Relaxed structures: P63mc AlN(11-20) on Pbca HfO2(011)

2 cells of AlN(11-20) on 1 of HfO2(011), with [0001] along [100]; the film is strained by +4.7% and +1.3% in the plane and −1.4% along its normal. The learned potential PET-MAD placed the film on the substrate, for up to three pairs of terminations. DFT then relaxed up to 6 Å on each side of the interface, with the rest of the substrate held and the rest of the film rigid, and the same atoms of each slab alone.

The interface (48 Al, 32 Hf, 48 N and 64 O atoms), relaxed in r2SCAN+rVV10:
192
Lattice="5.037 0 0 0 11.2489 0 0 0 50.4" pbc="T T F"
O 0.531 0.666 7.193
O 2.388 6.559 7.333
Hf 1.381 4.963 7.896
O 2.559 3.293 7.98
Hf 4.285 10.659 7.985
O 0.095 3.296 8.098
O 0.124 8.842 8.131
O 2.68 9.297 8.273
O 4.642 5.66 8.54
Hf 3.68 7.471 8.582
Hf 1.297 1.777 8.681
O 3.07 0.688 8.905
Hf 3.849 3.843 9.573
O 2.065 5.073 9.731
O 0.369 11.083 9.674
Hf 1.353 9.248 9.877
O 0.026 7.657 10.342
O 0.064 2.301 10.436
O 2.563 7.576 10.358
O 2.558 2.433 10.614
Hf 3.752 0.721 10.926
O 3.097 10.027 10.867
O 4.475 5.002 11.204
Hf 1.214 6.138 11.272
O 0.644 9.457 11.95
Hf 3.833 8.391 11.959
Hf 1.23 2.569 12.274
O 1.879 4.489 12.387
O 2.506 0.842 12.589
O 5.025 0.785 12.697
O 2.506 6.882 12.806
O 5.025 6.825 12.915
O 4.375 3.171 13.133
Hf 3.749 5.109 13.213
O 3.181 9.522 13.513
Hf 1.288 10.563 13.537
Hf 3.749 1.519 14.277
O 1.856 2.561 14.3
Hf 1.288 6.974 14.601
O 0.662 8.912 14.68
O 0.012 5.258 14.899
O 2.531 5.201 15.008
O 0.012 0.049 15.116
O 2.531 11.241 15.225
O 3.181 7.588 15.443
Hf 3.807 9.525 15.523
O 4.375 2.689 15.823
Hf 1.23 3.731 15.847
Hf 3.807 5.936 16.587
O 0.662 6.977 16.61
Hf 1.23 0.142 16.911
O 1.856 2.079 16.99
O 2.506 9.674 17.209
O 5.025 9.617 17.317
O 2.506 4.465 17.426
O 5.025 4.408 17.535
O 4.375 0.755 17.753
Hf 3.749 2.692 17.832
O 3.181 7.105 18.133
Hf 1.288 8.147 18.157
O 1.856 0.144 18.92
Hf 3.749 10.352 18.897
Hf 1.288 4.558 19.221
O 0.662 6.495 19.3
O 0.012 2.841 19.519
O 2.531 2.785 19.627
O 0.012 8.881 19.736
O 2.532 8.827 19.836
O 3.166 5.174 20.099
Hf 3.821 7.098 20.124
O 4.379 0.272 20.484
Hf 1.233 1.329 20.521
Hf 3.812 3.495 21.235
O 0.689 4.527 21.225
Hf 1.22 8.978 21.494
O 1.859 10.915 21.622
O 0.04 7.218 21.802
O 2.547 7.281 21.822
O 4.993 2.025 22.179
O 2.463 2.054 22.225
O 4.356 9.563 22.382
Hf 3.727 0.302 22.469
Hf 1.419 5.719 22.704
O 3.36 4.686 22.79
Hf 3.782 7.884 23.43
O 1.835 8.98 23.527
O 1.003 4.149 23.936
O 0.006 0.283 23.972
Hf 1.097 2.088 24.077
O 0.116 6.499 24.059
O 2.587 6.333 24.519
O 2.329 0.355 24.704
Hf 4.18 4.868 24.688
O 4.324 2.838 25.018
Hf 1.013 10.004 24.962
O 4.31 8.908 25.122
N 1.709 2.43 26.357
Al 2.303 6.52 26.357
Al 2.602 0.775 26.475
N 4.163 6.18 26.536
N 1.597 8.264 26.46
Al 4.901 2.302 26.639
Al 4.791 7.961 26.595
N 4.381 0.577 26.656
Al 2.303 3.453 27.843
N 1.703 5.322 27.826
N 1.784 10.893 27.889
N 4.232 3.439 27.98
Al 4.83 5.256 27.991
N 4.228 9.019 28.045
Al 2.329 9.073 27.985
Al 4.885 10.854 28.055
N 1.732 2.464 29.439
Al 2.348 0.613 29.475
Al 4.841 2.448 29.515
Al 2.321 6.224 29.453
N 4.243 6.224 29.52
N 1.725 8.063 29.504
Al 4.842 8.058 29.544
N 4.263 0.608 29.565
Al 2.323 3.404 31.002
N 4.247 3.42 31.033
N 1.728 5.246 30.996
Al 4.841 5.255 31.033
Al 2.33 9.028 31.029
N 1.735 10.873 31.006
N 4.248 9.045 31.05
Al 4.85 10.88 31.054
Al 2.324 0.589 32.556
N 4.247 0.604 32.556
N 1.73 2.431 32.556
Al 4.843 2.446 32.556
Al 2.324 6.214 32.556
N 4.247 6.228 32.556
N 1.73 8.056 32.556
Al 4.843 8.07 32.556
Al 2.324 3.402 34.085
N 4.247 3.416 34.085
N 1.73 5.243 34.086
Al 4.843 5.258 34.085
Al 2.324 9.026 34.085
N 4.247 9.04 34.085
N 1.73 10.868 34.086
Al 4.843 10.882 34.085
Al 2.324 0.589 35.615
N 4.247 0.604 35.615
N 1.73 2.431 35.615
Al 4.843 2.446 35.615
Al 2.324 6.214 35.615
N 4.247 6.228 35.615
N 1.73 8.056 35.615
Al 4.843 8.07 35.615
Al 2.324 3.402 37.145
N 4.247 3.416 37.145
N 1.73 5.243 37.145
Al 4.843 5.258 37.145
Al 2.324 9.026 37.145
N 4.247 9.04 37.145
N 1.73 10.868 37.145
Al 4.843 10.882 37.145
Al 2.324 0.591 38.67
N 4.246 0.606 38.672
N 1.727 2.428 38.672
Al 4.842 2.445 38.671
Al 2.324 6.215 38.67
N 4.246 6.231 38.672
N 1.727 8.053 38.672
Al 4.842 8.069 38.671
Al 2.321 3.404 40.179
N 4.248 3.408 40.199
N 1.73 5.252 40.198
Al 4.84 5.256 40.179
Al 2.321 9.028 40.179
N 4.248 9.032 40.199
N 1.73 10.876 40.198
Al 4.84 10.88 40.179
N 4.232 0.608 41.75
N 1.714 2.426 41.749
N 4.232 6.232 41.75
N 1.714 8.051 41.749
Al 2.31 0.601 41.781
Al 4.829 2.433 41.782
Al 2.31 6.226 41.781
Al 4.829 8.057 41.782
Al 2.415 3.59 43.034
Al 4.934 5.069 43.033
Al 2.415 9.214 43.034
Al 4.934 10.694 43.033
N 4.184 3.444 43.195
N 1.666 5.215 43.195
N 4.184 9.068 43.195
N 1.666 10.84 43.195

The strained slab of P63mc AlN(11-20) alone (48 Al and 48 N atoms), relaxed in r2SCAN+rVV10:
96
Lattice="5.037 0 0 0 11.2489 0 0 0 30.24" pbc="T T F"
N 4.181 0.635 6.767
N 1.662 2.405 6.767
N 4.181 6.259 6.767
N 1.662 8.03 6.767
Al 2.408 0.775 6.929
Al 4.926 2.265 6.929
Al 2.408 6.4 6.929
Al 4.926 7.889 6.929
Al 2.303 3.415 8.185
N 4.225 3.423 8.222
N 1.706 5.241 8.222
Al 4.822 5.25 8.185
Al 2.304 9.039 8.185
N 4.225 9.048 8.222
N 1.706 10.866 8.222
Al 4.822 10.874 8.185
Al 2.314 0.594 9.785
N 4.24 0.6 9.77
N 1.722 2.44 9.77
Al 4.833 2.446 9.785
Al 2.314 6.218 9.785
N 4.24 6.224 9.77
N 1.722 8.064 9.77
Al 4.833 8.071 9.785
Al 2.315 3.403 11.294
N 4.237 3.422 11.299
N 1.718 5.242 11.299
Al 4.833 5.261 11.294
Al 2.315 9.028 11.294
N 4.237 9.047 11.299
N 1.718 10.866 11.299
Al 4.833 10.885 11.294
Al 2.316 0.592 12.826
N 4.239 0.606 12.826
N 1.722 2.433 12.826
Al 4.835 2.448 12.826
Al 2.316 6.216 12.826
N 4.239 6.231 12.826
N 1.722 8.058 12.826
Al 4.835 8.072 12.826
Al 2.316 3.404 14.356
N 4.239 3.418 14.356
N 1.722 5.246 14.356
Al 4.835 5.26 14.356
Al 2.316 9.028 14.356
N 4.239 9.043 14.356
N 1.722 10.87 14.356
Al 4.835 10.885 14.356
Al 2.316 0.592 15.885
N 4.239 0.606 15.885
N 1.722 2.433 15.886
Al 4.835 2.448 15.885
Al 2.316 6.216 15.885
N 4.239 6.231 15.885
N 1.722 8.058 15.886
Al 4.835 8.072 15.885
Al 2.316 3.404 17.415
N 4.239 3.418 17.415
N 1.722 5.246 17.415
Al 4.835 5.26 17.415
Al 2.316 9.028 17.415
N 4.239 9.043 17.415
N 1.722 10.87 17.415
Al 4.835 10.885 17.415
Al 2.316 0.593 18.941
N 4.237 0.609 18.942
N 1.718 2.431 18.942
Al 4.834 2.447 18.941
Al 2.316 6.218 18.941
N 4.237 6.233 18.942
N 1.718 8.055 18.942
Al 4.834 8.071 18.941
Al 2.313 3.406 20.45
Al 4.832 5.258 20.45
Al 2.313 9.03 20.45
Al 4.832 10.883 20.45
N 4.24 3.41 20.469
N 1.722 5.254 20.468
N 4.24 9.034 20.469
N 1.722 10.879 20.468
N 4.224 0.61 22.02
N 1.706 2.429 22.02
N 4.224 6.234 22.02
N 1.706 8.053 22.02
Al 2.302 0.604 22.052
Al 4.821 2.435 22.053
Al 2.302 6.228 22.052
Al 4.821 8.059 22.053
Al 2.407 3.592 23.304
Al 4.926 5.072 23.304
Al 2.407 9.216 23.304
Al 4.926 10.696 23.304
N 4.175 3.446 23.465
N 1.657 5.217 23.466
N 4.175 9.07 23.465
N 1.657 10.842 23.466
